Relaxed structures: FrBiF6

In FrBiF6, every F atom was replaced by Cl or Br. Each began in the structure of FrBiF6, and the atoms and the lattice relaxed within its symmetry.

FrBiF6 (R-3), relaxed in PBEsol (our DFT code) (doubtful: two programs disagree under PBEsol):
{"group": "R-3", "cell": {"a": 8.179, "c": 8.37}, "sites": [["Bi", "3b", 0, 0, 0.5], ["F", "18f", 0.0628, 0.2223, 0.6427], ["Fr", "3a", 0, 0, 0]]}

FrBiF6 (R-3), relaxed in rVV10 (VASP):
{"group": "R-3", "cell": {"a": 7.981, "c": 8.22}, "sites": [["Bi", "3b", 0, 0, 0.5], ["F", "18f", 0.0434, 0.226, 0.6484], ["Fr", "3a", 0, 0, 0]]}

FrBiF6 (R-3), relaxed in SOGGA (VASP):
{"group": "R-3", "cell": {"a": 8.113, "c": 8.306}, "sites": [["Bi", "3b", 0, 0, 0.5], ["F", "18f", 0.0576, 0.223, 0.6441], ["Fr", "3a", 0, 0, 0]]}

FrBiF6 (R-3), relaxed in r2SCAN+SOC (our DFT code):
{"group": "R-3", "cell": {"a": 8.072, "c": 8.338}, "sites": [["Bi", "3b", 0, 0, 0.5], ["F", "18f", 0.0477, 0.2201, 0.6421], ["Fr", "3a", 0, 0, 0]]}

FrBiF6 (R-3), relaxed in r2SCANh+SOC (our DFT code):
{"group": "R-3", "cell": {"a": 8.062, "c": 8.334}, "sites": [["Bi", "3b", 0, 0, 0.5], ["F", "18f", 0.0485, 0.2194, 0.6413], ["Fr", "3a", 0, 0, 0]]}

FrBiF6 (R-3), relaxed in HSE06 (our DFT code):
{"group": "R-3", "cell": {"a": 8.332, "c": 8.627}, "sites": [["Bi", "3b", 0, 0, 0.5], ["F", "18f", 0.071, 0.2184, 0.6364], ["Fr", "3a", 0, 0, 0]]}

FrBiCl6 (R-3), relaxed in PBEsol (our DFT code):
{"group": "R-3", "cell": {"a": 9.807, "c": 9.075}, "sites": [["Bi", "3b", 0, 0, 0.5], ["Cl", "18f", 0.0546, 0.2279, 0.662], ["Fr", "3a", 0, 0, 0]]}

FrBiCl6 (R-3), relaxed in SOGGA (VASP):
{"group": "R-3", "cell": {"a": 9.789, "c": 9.035}, "sites": [["Bi", "3b", 0, 0, 0.5], ["Cl", "18f", 0.0536, 0.2273, 0.662], ["Fr", "3a", 0, 0, 0]]}

FrBiCl6 (R-3), relaxed in HSE06 (our DFT code):
{"group": "R-3", "cell": {"a": 10.221, "c": 9.351}, "sites": [["Bi", "3b", 0, 0, 0.5], ["Cl", "18f", 0.0557, 0.2185, 0.6556], ["Fr", "3a", 0, 0, 0]]}

FrBiBr6 (R-3), relaxed in rVV10 (VASP):
{"group": "R-3", "cell": {"a": 10.302, "c": 9.289}, "sites": [["Bi", "3b", 0, 0, 0.5], ["Br", "18f", 0.0747, 0.2464, 0.6825], ["Fr", "3a", 0, 0, 0]]}

FrBiBr6 (R-3), relaxed in SOGGA (VASP):
{"group": "R-3", "cell": {"a": 10.403, "c": 8.924}, "sites": [["Bi", "3b", 0, 0, 0.5], ["Br", "18f", 0.0907, 0.522, 0.3467], ["Fr", "3a", 0, 0, 0]]}

FrBiBr6 (R-3), relaxed in r2SCAN+SOC (our DFT code):
{"group": "R-3", "cell": {"a": 10.458, "c": 9.51}, "sites": [["Bi", "3b", 0, 0, 0.5], ["Br", "18f", 0.0571, 0.2316, 0.6671], ["Fr", "3a", 0, 0, 0]]}

FrBiBr6 (R-3), relaxed in r2SCANh+SOC (our DFT code):
{"group": "R-3", "cell": {"a": 10.446, "c": 9.536}, "sites": [["Bi", "3b", 0, 0, 0.5], ["Br", "18f", 0.055, 0.2297, 0.665], ["Fr", "3a", 0, 0, 0]]}
